Relaxed structures from a DFT study of one Sb atom on free-standing monolayer 1T-PtSe2 with one Pt vacancy

They can include metastable forms and reference structures, such as a clean host or a free molecule. Learned potentials proposed many of the starting structures, and made any amorphous part.

A slab (Pt15SbSe32, net moment 1 μB), relaxed in r2SCAN+rVV10:
48
Lattice="14.737 0 0 -7.3685 12.7626 0 0 0 17" pbc="T T F"
Se 5.505 1.019 6.25
Se 1.921 1.126 6.188
Se 12.812 1.125 6.189
Se 7.366 4.199 6.231
Se 5.625 7.472 6.157
Se 9.107 7.471 6.157
Se -3.726 10.585 6.226
Se 3.721 10.585 6.227
Se 9.228 1.019 6.25
Se -0.003 4.212 6.315
Se 3.658 4.226 6.28
Se 11.074 4.226 6.281
Se -1.835 7.389 6.252
Se 1.83 7.389 6.252
Se -0.002 10.592 6.252
Se 7.366 12.5 7.285
Pt 7.366 6.338 7.539
Pt 3.735 6.384 7.523
Pt 10.997 6.385 7.523
Pt 9.212 3.15 7.572
Pt 1.845 3.156 7.638
Pt 5.52 3.15 7.572
Pt 12.888 3.156 7.639
Pt -0.002 6.352 7.614
Pt -1.861 9.532 7.563
Pt 1.856 9.532 7.563
Pt 5.514 9.488 7.583
Pt 9.218 9.488 7.582
Pt -3.707 12.716 7.558
Pt -0.002 12.721 7.572
Pt 3.702 12.716 7.559
Se 3.697 2.07 8.922
Se 7.366 2.087 8.891
Se 11.035 2.07 8.923
Se 5.534 5.294 8.874
Se 9.198 5.294 8.875
Se -3.679 8.448 8.869
Se 3.674 8.448 8.869
Se -0.003 8.489 8.906
Se 7.366 8.462 8.869
Se -5.488 11.565 8.901
Se 5.484 11.565 8.902
Se -1.878 11.658 8.885
Se 1.873 11.658 8.886
Se -1.787 5.268 9.02
Se 1.783 5.269 9.019
Se -0.002 2.171 9.119
Sb -0.003 4.066 10.843

A slab (Pt15SbSe32, net moment 1 μB), relaxed in r2SCAN+rVV10:
48
Lattice="14.737 0 0 -7.3685 12.7626 0 0 0 17" pbc="T T F"
Sb 7.374 10.467 6.966
Se 1.943 1.112 7.181
Se 12.802 1.111 7.18
Se 5.51 7.39 7.242
Se 9.234 7.391 7.244
Se -3.636 10.592 7.244
Se 3.642 10.592 7.242
Se 5.52 1.023 7.268
Se 9.224 1.023 7.267
Se 0.004 4.23 7.27
Se 3.682 4.196 7.259
Se 7.372 4.204 7.263
Se 11.061 4.197 7.259
Se -1.831 7.405 7.291
Se 1.838 7.405 7.29
Se 0.004 10.602 7.266
Pt -5.492 9.52 8.538
Pt 5.5 9.52 8.534
Se 7.373 12.702 8.505
Pt 5.53 3.15 8.594
Pt 9.214 3.149 8.593
Pt 1.841 3.162 8.604
Pt 12.903 3.161 8.603
Pt 0.003 6.344 8.619
Pt 3.679 6.332 8.599
Pt 7.372 6.341 8.568
Pt 11.065 6.332 8.6
Pt -1.829 9.531 8.607
Pt 1.837 9.531 8.606
Pt -3.682 12.725 8.576
Pt 0.004 12.724 8.597
Pt 3.689 12.724 8.575
Se 7.371 8.502 9.834
Se 3.686 2.086 9.925
Se 7.372 2.09 9.923
Se 11.058 2.085 9.924
Se -1.835 5.261 9.937
Se 1.843 5.263 9.938
Se 5.536 5.283 9.91
Se 9.208 5.282 9.91
Se 0.004 8.471 9.945
Se -5.458 11.583 9.92
Se 5.466 11.582 9.917
Se -1.861 11.666 9.916
Se 1.868 11.666 9.916
Se 0.003 2.304 10.034
Se -3.62 8.434 9.982
Se 3.629 8.436 9.979

A slab (Pt15SbSe32, net moment 1 μB), relaxed in r2SCAN+rVV10:
48
Lattice="14.737 0 0 -7.3685 12.7626 0 0 0 17" pbc="T T F"
Se 1.941 1.098 6.534
Se 12.792 1.098 6.535
Se -0.002 10.603 6.642
Se 5.484 1.013 6.675
Se 9.249 1.013 6.675
Se -0.002 4.219 6.682
Se 3.673 4.197 6.668
Se 7.366 4.208 6.669
Se 11.059 4.197 6.668
Se -1.844 7.418 6.671
Se 1.84 7.418 6.671
Se 5.541 7.465 6.725
Se 9.191 7.464 6.724
Se -3.771 10.583 6.702
Se 3.767 10.583 6.703
Se 7.366 12.464 6.831
Pt 1.823 3.141 8.017
Pt 5.521 3.149 7.999
Pt 9.212 3.148 8
Pt 12.91 3.141 8.017
Pt 3.681 6.346 7.991
Pt 7.366 6.343 8.017
Pt 11.052 6.345 7.991
Pt -0.002 6.356 7.997
Pt -1.864 9.539 7.986
Pt 1.859 9.539 7.985
Pt -3.721 12.73 8.018
Pt -0.002 12.722 7.978
Pt 3.717 12.73 8.019
Pt 5.548 9.509 8.094
Pt 9.186 9.509 8.093
Se 3.671 2.098 9.345
Se 7.366 2.087 9.317
Se 11.062 2.098 9.345
Se -1.845 5.28 9.318
Se 1.841 5.28 9.318
Se 5.518 5.273 9.322
Se 9.215 5.273 9.322
Se -0.002 8.486 9.321
Se 7.367 8.466 9.346
Se -1.861 11.676 9.295
Se 1.857 11.676 9.295
Se -3.514 8.368 9.426
Se 3.507 8.367 9.428
Se -0.002 2.445 9.601
Se -5.256 11.476 9.573
Se 5.252 11.476 9.573
Sb 7.367 12.755 10.466

A slab (Pt15SbSe32, net moment 1 μB), relaxed in r2SCAN+rVV10:
48
Lattice="14.737 0 0 -7.3685 12.7626 0 0 0 17" pbc="T T F"
Se -0.002 0.91 6.356
Se 2.092 1.244 7.473
Se 12.641 1.244 7.472
Se 3.743 4.244 7.74
Se 10.99 4.244 7.741
Se -0.002 4.26 7.725
Se 5.475 0.963 7.769
Se 9.258 0.963 7.769
Se 7.367 4.184 7.815
Se -1.855 7.387 7.833
Se 1.851 7.387 7.832
Se -0.002 10.553 7.774
Se 5.574 7.426 7.924
Se 9.159 7.426 7.923
Se -3.792 10.484 7.869
Se 3.788 10.484 7.869
Sb 7.366 11.394 8.858
Pt 1.838 3.163 9.006
Pt 12.895 3.163 9.006
Pt 5.511 3.103 9.104
Pt 9.221 3.103 9.104
Pt -0.002 6.328 9.144
Pt -1.856 9.499 9.145
Pt 1.852 9.499 9.144
Pt -3.755 12.66 9.089
Pt -0.002 12.686 9.087
Pt 3.751 12.66 9.089
Pt 3.676 6.309 9.166
Pt 7.366 6.27 9.219
Pt 11.057 6.309 9.167
Pt 5.531 9.431 9.349
Pt 9.202 9.431 9.349
Se 7.366 2.035 10.425
Se 3.624 2.05 10.376
Se 11.109 2.05 10.376
Se -0.002 2.258 10.421
Se -1.822 5.192 10.428
Se 1.818 5.192 10.428
Se -1.871 11.657 10.41
Se 1.866 11.657 10.41
Se 5.498 5.191 10.482
Se 9.235 5.191 10.482
Se -0.002 8.465 10.474
Se -3.511 8.343 10.606
Se 3.507 8.343 10.605
Se 7.367 8.343 10.644
Se -5.443 11.6 10.644
Se 5.439 11.6 10.644

A slab (Pt15SbSe32, net moment 1 μB), relaxed in r2SCAN+rVV10:
48
Lattice="14.737 0 0 -7.3685 12.7626 0 0 0 17" pbc="T T F"
Se -0.003 0.418 6.981
Se 2.448 1.123 6.951
Se 12.285 1.123 6.951
Sb 7.366 10.485 7.018
Se -0.002 4.196 7.068
Se 3.785 4.263 7.224
Se 10.947 4.263 7.224
Se 5.625 1.029 7.324
Se 9.108 1.029 7.324
Se 7.366 4.258 7.314
Se -1.852 7.393 7.271
Se 1.848 7.392 7.271
Se 5.516 7.439 7.304
Se 9.216 7.439 7.304
Se -3.612 10.594 7.317
Se -0.002 10.593 7.348
Se 3.607 10.594 7.317
Pt 1.899 3.089 8.364
Pt 12.834 3.089 8.364
Pt -0.002 6.273 8.53
Pt 5.55 3.173 8.628
Pt 9.183 3.173 8.629
Pt 3.678 6.33 8.614
Pt 11.054 6.33 8.614
Pt 7.366 6.392 8.634
Pt -5.501 9.595 8.607
Pt 5.496 9.595 8.607
Pt -3.588 12.711 8.632
Pt 3.584 12.711 8.632
Pt -1.827 9.487 8.655
Pt 1.822 9.487 8.654
Pt -0.002 12.699 8.717
Se -0.002 1.702 9.194
Se -1.806 5.135 9.82
Se 1.801 5.135 9.82
Se 3.665 2.112 9.883
Se 11.068 2.111 9.883
Se -0.002 8.356 9.944
Se 7.366 8.561 9.915
Se 7.366 2.101 9.999
Se 5.528 5.305 9.953
Se 9.205 5.305 9.953
Se -3.629 8.411 10.003
Se 3.624 8.411 10.004
Se -5.389 11.632 9.968
Se -1.821 11.583 10.049
Se 1.816 11.583 10.049
Se 5.384 11.632 9.968

A slab (Pt15SbSe32, net moment 1 μB), relaxed in r2SCAN+rVV10:
48
Lattice="14.737 0 0 -7.3685 12.7626 0 0 0 17" pbc="T T F"
Se 1.987 1.092 6.615
Se 12.739 1.098 6.61
Se 3.658 4.226 6.637
Se 11.075 4.226 6.637
Se 7.366 4.261 6.623
Se -1.843 7.44 6.624
Se 1.839 7.44 6.624
Se 5.535 7.494 6.635
Se 9.198 7.494 6.636
Se -0.002 10.635 6.642
Se 5.491 1.054 6.651
Se 9.242 1.054 6.651
Se -0.002 4.209 6.655
Se -3.696 10.654 6.671
Se 3.693 10.655 6.671
Se 7.368 10.651 6.679
Pt 3.69 6.383 7.937
Pt 11.043 6.383 7.937
Pt 3.704 0.006 8.021
Pt 7.366 0.004 7.956
Pt 11.028 0.007 8.021
Pt 1.85 3.164 7.995
Pt 5.525 3.194 7.955
Pt 9.208 3.194 7.955
Pt 12.882 3.166 7.996
Pt -0.002 6.367 7.95
Pt 7.366 6.395 7.951
Pt -1.841 9.565 7.964
Pt 1.838 9.565 7.963
Pt 5.542 9.597 8
Pt 9.193 9.596 8.001
Se 3.705 2.139 9.318
Se 7.366 2.132 9.278
Se 11.027 2.14 9.317
Se -1.855 5.335 9.289
Se 1.852 5.334 9.288
Se 5.529 5.325 9.269
Se 9.204 5.325 9.269
Se -3.676 8.491 9.296
Se -0.001 8.491 9.276
Se 3.674 8.492 9.294
Se 7.367 8.505 9.31
Se -1.807 11.674 9.328
Se 1.803 11.674 9.327
Se -0.002 2.448 9.507
Se 5.218 11.534 9.549
Se -5.222 11.533 9.551
Sb 7.366 12.754 10.39

A slab (Pt15SbSe32, net moment 1 μB), relaxed in r2SCAN+rVV10:
48
Lattice="14.737 0 0 -7.3685 12.7626 0 0 0 17" pbc="T T F"
Se 7.282 4.097 6.633
Se 9.21 0.933 6.745
Se 1.848 1.082 6.698
Se 12.759 1.135 6.742
Se 11.053 4.195 6.693
Se 5.538 7.364 6.747
Se 9.184 7.407 6.745
Se 5.483 0.959 6.75
Se 0.002 4.242 6.78
Se 3.663 4.193 6.756
Se -1.811 7.408 6.755
Se 1.895 7.446 6.822
Se -3.807 10.521 6.821
Se 0.058 10.56 6.815
Se 3.989 10.637 7.109
Se 7.266 12.487 7.125
Pt 9.176 3.124 7.986
Pt 7.374 6.213 8.006
Pt 1.8 3.141 8.115
Pt 5.482 3.086 8.068
Pt -1.835 3.197 8.122
Pt 3.699 6.328 8.128
Pt 11.066 6.324 8.053
Pt 0.026 6.367 8.109
Pt -1.848 9.516 8.099
Pt -3.777 12.672 8.101
Pt -0.025 12.683 8.111
Pt 1.945 9.554 8.184
Pt 11.055 0.07 8.284
Pt 9.225 9.379 8.254
Pt 5.753 9.387 8.361
Se 9.216 5.207 9.328
Se 3.636 2.04 9.423
Se 7.356 2.073 9.37
Se 10.978 2.279 9.444
Se 5.544 5.199 9.379
Se -1.825 5.312 9.423
Se 1.834 5.261 9.448
Se 0.027 8.492 9.433
Se -1.915 11.653 9.407
Se 7.508 8.139 9.536
Se -3.579 8.369 9.456
Se 3.709 8.404 9.529
Se 1.829 11.697 9.494
Se -0.022 2.44 9.637
Se -5.334 11.431 9.703
Sb 6.739 10.906 10.219
Se 5.035 12.686 10.367

A slab (Pt15SbSe32, net moment 1 μB), relaxed in r2SCAN+rVV10:
48
Lattice="14.737 0 0 -7.3685 12.7626 0 0 0 17" pbc="T T F"
Se 2.113 1.167 6.162
Se 3.654 4.225 6.531
Se 7.311 4.16 6.528
Se -0.083 4.295 6.509
Se -3.689 10.512 6.54
Se 5.54 0.98 6.569
Se 10.995 4.253 6.579
Se -1.826 7.441 6.575
Se 5.527 7.431 6.606
Se 9.193 7.391 6.582
Se 9.337 0.97 6.737
Se 1.895 7.501 6.656
Se 0.086 10.619 6.669
Se 3.917 10.754 7.121
Se 13.179 0.997 7.185
Se 7.412 10.882 7.254
Pt 1.76 3.093 7.709
Pt -3.78 12.695 7.753
Pt 5.468 3.121 7.87
Pt 9.169 3.182 7.92
Pt 3.68 6.323 7.931
Pt 7.361 6.295 7.893
Pt 0.013 6.392 7.9
Pt 11.051 6.37 7.908
Pt -1.816 9.546 7.913
Pt -1.916 3.318 7.954
Pt 9.281 9.431 7.975
Pt -0.003 12.735 7.979
Pt 1.902 9.595 8.078
Pt 5.643 9.474 8.338
Pt 11.107 0.129 8.396
Se -0.099 1.922 8.924
Se -5.771 11.697 8.969
Se 3.553 2.034 9.087
Se 7.313 2.119 9.244
Se 1.792 5.187 9.186
Se 5.511 5.226 9.211
Se 9.194 5.286 9.226
Se -1.942 11.679 9.221
Se -1.828 5.39 9.252
Se -3.607 8.459 9.264
Se 0.011 8.493 9.275
Se 10.98 2.396 9.417
Se 7.554 8.273 9.396
Se 3.66 8.37 9.414
Se 1.776 11.722 9.444
Se 5.076 12.667 10.5
Sb 5.679 10.29 10.838

A slab (Pt15SbSe32, net moment 1 μB), relaxed in r2SCAN+rVV10:
48
Lattice="14.737 0 0 -7.3685 12.7626 0 0 0 17" pbc="T T F"
Se 9.06 1.042 6.64
Se 12.825 1.065 6.632
Se 3.635 10.615 6.72
Se 1.916 1.045 6.776
Se 5.415 1.049 6.83
Se 0.027 4.243 6.771
Se 11.041 4.256 6.765
Se -0.083 10.614 6.773
Se 3.696 4.291 6.881
Se 7.279 4.31 6.851
Se -1.85 7.407 6.866
Se 1.893 7.42 6.851
Se -3.965 10.494 7.127
Se 9.212 7.506 7.199
Se 5.682 7.603 7.245
Pt 10.945 0.041 7.955
Pt 9.17 3.147 8.034
Pt 12.897 3.144 8.047
Se 7.297 12.66 8.046
Pt 1.837 3.164 8.134
Pt 0.031 6.347 8.144
Pt 1.813 9.562 8.114
Pt -0.076 12.739 8.095
Pt 5.486 3.172 8.195
Pt -1.863 9.52 8.198
Pt -3.746 12.713 8.241
Pt -3.619 6.297 8.25
Pt 3.709 6.393 8.266
Pt 7.445 6.268 8.447
Pt 5.384 9.747 8.424
Pt 9.268 9.433 8.798
Se 11.007 2.114 9.33
Se -0.02 2.064 9.377
Se 7.367 2.09 9.427
Se 1.82 11.728 9.354
Se 3.653 2.104 9.511
Se -1.756 5.193 9.46
Se 1.833 5.268 9.484
Se 0.015 8.476 9.472
Se -1.871 11.668 9.503
Se 5.217 11.938 9.543
Se 9.352 5.072 9.56
Se 5.494 5.236 9.622
Se 3.463 8.471 9.629
Se -3.295 8.252 9.771
Se -5.486 11.723 9.826
Se 8.172 7.669 10.348
Sb 7.005 9.883 10.368

A slab (Pt15SbSe32, net moment 1 μB), relaxed in r2SCAN+rVV10:
48
Lattice="14.737 0 0 -7.3685 12.7626 0 0 0 17" pbc="T T F"
Se 9.181 0.945 6.792
Se 1.851 1.004 6.755
Se 5.425 0.957 6.84
Se 12.746 1.071 6.784
Se -0.013 4.214 6.785
Se 7.286 4.197 6.773
Se 11.041 4.189 6.763
Se 3.703 4.272 6.812
Se -1.843 7.388 6.768
Se 0.072 10.588 6.818
Se 9.152 7.396 6.871
Se 1.91 7.454 6.854
Se -3.881 10.528 6.852
Se 5.68 7.586 6.995
Se 3.924 10.625 7.033
Pt 6.313 9.936 7.705
Pt 1.813 3.126 8.098
Pt 5.476 3.114 8.141
Pt 9.173 3.128 8.063
Pt 12.891 3.155 8.138
Pt 11.055 6.322 8.11
Pt 0.015 6.352 8.109
Pt -1.867 9.526 8.066
Se 7.181 12.355 8.108
Pt 11.014 0.034 8.236
Pt 7.389 6.259 8.214
Pt 3.73 6.397 8.208
Pt 1.904 9.549 8.22
Pt -3.794 12.662 8.172
Pt -0.047 12.697 8.151
Pt 9.089 9.421 8.293
Se 7.336 2.07 9.437
Se 9.255 5.179 9.444
Se -1.828 5.29 9.425
Se 1.858 5.255 9.415
Se -0.05 8.49 9.419
Se 3.624 2.05 9.461
Se 10.981 2.193 9.468
Se 5.518 5.217 9.508
Se -3.574 8.416 9.482
Se -1.917 11.612 9.455
Se 1.816 11.686 9.528
Se -0.008 2.309 9.555
Se -5.574 11.529 9.577
Se 3.392 8.301 9.798
Se 7.798 8.029 9.891
Se 5.341 12.319 9.954
Sb 5.661 9.612 10.245

A slab (Pt15SbSe32, net moment 1 μB), relaxed in r2SCAN+rVV10:
48
Lattice="14.737 0 0 -7.3685 12.7626 0 0 0 17" pbc="T T F"
Pt 4.938 9.189 6.723
Se 3.293 10.896 6.896
Se 5.592 6.926 6.952
Se 12.822 1.125 7.227
Se 5.471 0.998 7.328
Se 1.919 1.056 7.308
Se 9.213 1.058 7.293
Se 0.026 4.231 7.325
Se 3.666 4.181 7.318
Se 7.395 4.204 7.311
Se 1.891 7.427 7.266
Se -0.045 10.602 7.306
Se 11.081 4.233 7.36
Se -1.822 7.415 7.364
Se 9.257 7.474 7.427
Se -3.776 10.556 7.448
Pt 1.873 9.583 8.545
Pt 11.033 0.031 8.596
Pt 5.53 3.14 8.633
Pt 3.739 6.338 8.574
Pt 7.42 6.294 8.648
Pt 0.054 6.366 8.64
Pt -0.009 12.732 8.627
Pt 1.852 3.145 8.669
Pt -1.813 3.167 8.657
Pt 9.228 3.162 8.666
Pt -3.637 6.346 8.714
Pt -1.825 9.527 8.702
Pt -3.694 12.711 8.715
Se 7.368 12.672 8.652
Pt 9.24 9.496 8.854
Sb 6.011 9.791 8.853
Se 5.542 5.269 9.934
Se 3.755 8.519 9.884
Se 1.871 11.677 9.905
Se 0.005 2.082 9.985
Se 3.705 2.103 10.003
Se 7.374 2.089 9.962
Se 11.084 2.104 9.998
Se -1.768 5.272 10.011
Se 1.89 5.311 9.965
Se 9.242 5.286 10.03
Se 0.1 8.488 9.961
Se -1.834 11.668 10.002
Se 7.573 8.225 10.25
Se -3.492 8.377 10.153
Se -5.458 11.614 10.159
Se 5.344 11.945 10.277

A slab (Pt15SbSe32, net moment 1 μB), relaxed in r2SCAN+rVV10:
48
Lattice="14.737 0 0 -7.3685 12.7626 0 0 0 17" pbc="T T F"
Se 5.657 6.876 6.911
Se 3.3 10.922 6.86
Se 1.827 7.395 7.12
Pt 4.807 9.085 7.076
Se 12.844 1.159 7.206
Se 3.68 4.09 7.223
Se -0.102 10.64 7.214
Se 5.497 1.006 7.283
Se 1.932 1.139 7.255
Se 9.232 1.076 7.298
Se 0.017 4.237 7.299
Se 7.429 4.153 7.309
Se 11.063 4.214 7.341
Se -1.856 7.409 7.308
Se 9.26 7.413 7.371
Se -3.774 10.573 7.357
Sb 6.76 10.174 8.175
Pt 3.717 6.289 8.428
Pt 1.812 9.579 8.413
Pt 3.697 12.749 8.546
Se 0.032 0.082 8.574
Pt 5.535 3.121 8.605
Pt 7.407 6.273 8.606
Pt 0.031 6.376 8.581
Pt -1.852 9.542 8.622
Pt -3.696 12.727 8.639
Pt -0.005 12.729 8.592
Pt 9.245 3.141 8.687
Pt -1.814 3.195 8.655
Pt 1.859 3.205 8.658
Pt -3.645 6.34 8.691
Pt 9.242 9.468 8.76
Se 3.824 8.556 9.477
Se 1.88 11.633 9.834
Se 5.499 5.269 9.867
Se 1.904 5.378 9.894
Se 0.075 8.509 9.873
Se -1.855 11.67 9.933
Se 3.7 2.1 9.966
Se 7.375 2.07 9.966
Se 11.12 2.05 9.988
Se -1.754 5.295 9.985
Se 9.236 5.286 10.022
Se 7.383 8.317 10.041
Se 5.434 11.618 9.997
Se 0.024 2.403 10.14
Se -3.525 8.41 10.085
Se -5.427 11.608 10.087

A slab (Pt15SbSe32, net moment 1 μB), relaxed in r2SCAN+rVV10:
48
Lattice="14.737 0 0 -7.3685 12.7626 0 0 0 17" pbc="T T F"
Se 0.159 1.143 6.207
Se 2.129 1.257 7.512
Se 12.791 1.086 7.67
Se 0 4.225 7.826
Se 9.246 0.94 7.916
Se 5.48 0.965 7.869
Se 3.712 4.243 7.87
Se 7.368 4.185 7.903
Se 11.041 4.185 7.877
Se -1.857 7.373 7.916
Se 1.841 7.38 7.93
Se -3.787 10.506 7.936
Se -0.013 10.539 7.901
Se 5.545 7.443 8.014
Se 9.165 7.427 7.992
Se 3.742 10.517 7.988
Pt 1.85 3.141 9.116
Pt 12.909 3.11 9.138
Pt 5.516 3.11 9.2
Pt 9.215 3.099 9.211
Pt -0.014 6.309 9.235
Pt 11.048 6.29 9.243
Pt -1.88 9.488 9.234
Pt -3.721 12.646 9.208
Pt -0.024 12.674 9.212
Pt 3.672 6.315 9.269
Pt 7.36 6.294 9.29
Pt 1.84 9.491 9.261
Sb 7.364 12.34 9.317
Pt 3.668 12.648 9.281
Pt 9.201 9.448 9.393
Pt 5.519 9.456 9.414
Se 3.646 2.045 10.485
Se 7.357 2.042 10.527
Se 11.089 2.049 10.508
Se 0.031 2.057 10.475
Se -1.834 5.189 10.529
Se 1.806 5.196 10.537
Se -1.881 11.625 10.529
Se 5.51 5.207 10.576
Se 9.217 5.206 10.567
Se -3.58 8.356 10.644
Se -0.032 8.429 10.589
Se 1.75 11.591 10.603
Se 3.541 8.37 10.679
Se 7.364 8.402 10.669
Se -5.335 11.514 10.791
Se 5.373 11.546 10.793

A slab (Pt15SbSe32, net moment 1 μB), relaxed in r2SCAN+rVV10:
48
Lattice="14.737 0 0 -7.3685 12.7626 0 0 0 17" pbc="T T F"
Se 1.986 1.134 7.052
Se 12.733 1.134 7.052
Se 7.36 4.237 7.144
Se 7.36 10.439 7.052
Se 5.508 1.043 7.153
Se 9.211 1.043 7.153
Se -0.009 4.242 7.163
Se 3.667 4.229 7.154
Se 11.052 4.229 7.154
Se -1.845 7.43 7.167
Se 1.828 7.43 7.166
Se 5.52 7.436 7.154
Se 9.2 7.436 7.154
Se -3.687 10.614 7.163
Se -0.009 10.611 7.167
Se 3.669 10.614 7.163
Pt 1.844 3.192 8.495
Pt 5.518 3.173 8.475
Pt 9.202 3.173 8.475
Pt 12.876 3.192 8.495
Pt -0.009 6.364 8.496
Pt 3.675 6.363 8.484
Pt 7.36 6.363 8.476
Pt 11.045 6.363 8.484
Pt 5.505 9.535 8.493
Pt 9.214 9.535 8.493
Pt -1.85 9.553 8.497
Pt 1.832 9.553 8.497
Pt -3.67 12.744 8.493
Pt -0.009 12.745 8.484
Pt 3.652 12.744 8.493
Sb 7.36 12.745 8.508
Se 3.686 2.114 9.82
Se 7.36 2.115 9.804
Se 11.034 2.114 9.82
Se -1.85 5.298 9.823
Se 1.833 5.298 9.823
Se 5.522 5.297 9.804
Se 9.197 5.297 9.804
Se -3.694 8.491 9.823
Se -0.009 8.49 9.826
Se 3.676 8.491 9.823
Se 7.36 8.479 9.82
Se -1.852 11.681 9.823
Se 1.835 11.681 9.823
Se -0.009 2.297 9.948
Se -5.369 11.585 9.946
Se 5.352 11.585 9.947

A slab (Pt15SbSe32, net moment 1 μB), relaxed in r2SCAN+rVV10:
48
Lattice="14.737 0 0 -7.3685 12.7626 0 0 0 17" pbc="T T F"
Se 2.024 1.07 6.406
Se 5.536 1.006 6.644
Se 7.291 4.125 6.552
Se 3.619 4.227 6.639
Se -0.1 4.285 6.621
Se 11.002 4.252 6.641
Se 5.445 7.377 6.631
Se 9.193 7.44 6.605
Se -1.841 7.463 6.655
Se 1.863 7.498 6.739
Se 7.378 10.468 6.716
Se -3.708 10.578 6.668
Se 0.065 10.623 6.74
Se 9.327 0.984 6.776
Se 3.862 10.78 7.092
Se 13.214 0.96 7.302
Pt 1.735 3.088 7.851
Pt 7.339 6.287 7.868
Pt -3.748 12.727 7.923
Pt 5.458 3.134 7.951
Pt 9.158 3.187 7.967
Pt 3.651 6.335 8.022
Pt -0.012 6.399 7.988
Pt 11.028 6.388 7.955
Pt 9.231 9.501 8.028
Pt -1.833 9.564 8.004
Pt -0.008 12.744 8.041
Pt 12.806 3.31 8.051
Pt 1.895 9.598 8.132
Pt 5.653 9.496 8.191
Pt 11.07 0.125 8.438
Se -0.127 1.899 9.045
Se 3.566 2.079 9.229
Se 9.159 5.308 9.239
Se 7.313 2.132 9.306
Se 1.765 5.206 9.294
Se 5.519 5.248 9.259
Se -1.872 5.407 9.329
Se 7.481 8.243 9.348
Se -3.654 8.475 9.33
Se -1.908 11.696 9.322
Se 3.717 8.434 9.446
Se 0.003 8.504 9.352
Se 10.951 2.388 9.479
Se -5.428 11.559 9.482
Se 1.758 11.726 9.481
Sb 6.692 10.921 10.149
Se 4.895 12.566 10.594

A slab (Pt15SbSe32, net moment 1 μB), relaxed in r2SCAN+rVV10:
48
Lattice="14.737 0 0 -7.3685 12.7626 0 0 0 17" pbc="T T F"
Se 1.871 1.091 6.427
Se -3.661 10.608 6.41
Se 5.586 1.064 6.502
Se 12.823 1.076 6.485
Se 11.066 4.186 6.524
Se -1.813 7.388 6.51
Se 9.181 7.41 6.517
Se 0.096 10.603 6.549
Se 9.309 0.997 6.59
Se 0.004 4.231 6.555
Se 7.392 4.238 6.579
Se 3.74 4.295 6.577
Se 1.864 7.412 6.66
Se 5.537 7.524 6.743
Se 3.811 10.515 6.762
Se 7.454 12.444 7.343
Pt 11.066 6.34 7.834
Pt -5.425 9.52 7.824
Pt -1.835 9.545 7.789
Pt -3.667 12.745 7.752
Pt 9.245 3.143 7.885
Pt -1.815 3.161 7.894
Pt 1.851 3.157 7.854
Pt 5.553 3.164 7.888
Pt -0.012 6.334 7.909
Pt 7.39 6.338 7.932
Pt 0.034 12.731 7.873
Pt 3.663 6.345 8.03
Pt 1.832 9.522 8.007
Pt 5.742 9.613 8.018
Pt 3.735 12.71 7.963
Se -5.41 11.602 9.084
Se -1.881 11.676 9.109
Se 3.692 2.066 9.153
Se 7.386 2.083 9.207
Se 11.09 2.107 9.235
Se 1.785 5.185 9.249
Se -1.856 5.273 9.199
Se 9.257 5.271 9.193
Se -3.583 8.456 9.158
Se -0.108 8.481 9.224
Se 7.57 8.461 9.25
Se 5.552 5.266 9.283
Se 1.859 11.687 9.267
Se 0.039 2.461 9.404
Se 5.571 11.746 9.394
Se 3.053 8.143 9.718
Sb 5.113 9.408 10.59
